Relaxed crystal structures

FeN2 (Pnnm), relaxed in r2SCAN:
{"group": "Pnnm", "cell": {"a": 3.749, "b": 4.604, "c": 2.798}, "sites": [["Fe", "2a", 0, 0, 0], ["N", "4g", 0.1386, 0.4101, 0]]}

Zr3MnFe8 (R3m), relaxed in r2SCAN:
{"group": "R3m", "cell": {"a": 4.955, "c": 24.301}, "sites": [["Zr", "3a", 0, 0, 0], ["Zr", "3a", 0, 0, 0.1284], ["Zr", "3a", 0, 0, 0.5081], ["Mn", "3a", 0, 0, 0.6291], ["Fe", "3a", 0, 0, 0.3156], ["Fe", "3a", 0, 0, 0.8159], ["Fe", "9b", 0.1675, 0.8325, 0.3983], ["Fe", "9b", 0.1672, 0.8328, 0.9]]}

Fe3Ni8 (Cmmm), relaxed in r2SCAN:
{"group": "Cmmm", "cell": {"a": 38.772, "b": 3.512, "c": 3.516}, "sites": [["Fe", "4h", 0.0454, 0, 0.5], ["Fe", "4h", 0.1361, 0, 0.5], ["Fe", "4h", 0.2263, 0, 0.5], ["Ni", "4h", 0.3188, 0, 0.5], ["Ni", "4h", 0.4093, 0, 0.5], ["Ni", "2c", 0.5, 0, 0.5], ["Ni", "2a", 0, 0, 0], ["Ni", "4g", 0.0906, 0, 0], ["Ni", "4g", 0.1813, 0, 0], ["Ni", "4g", 0.2732, 0, 0], ["Ni", "4g", 0.3641, 0, 0], ["Ni", "4g", 0.4547, 0, 0]]}
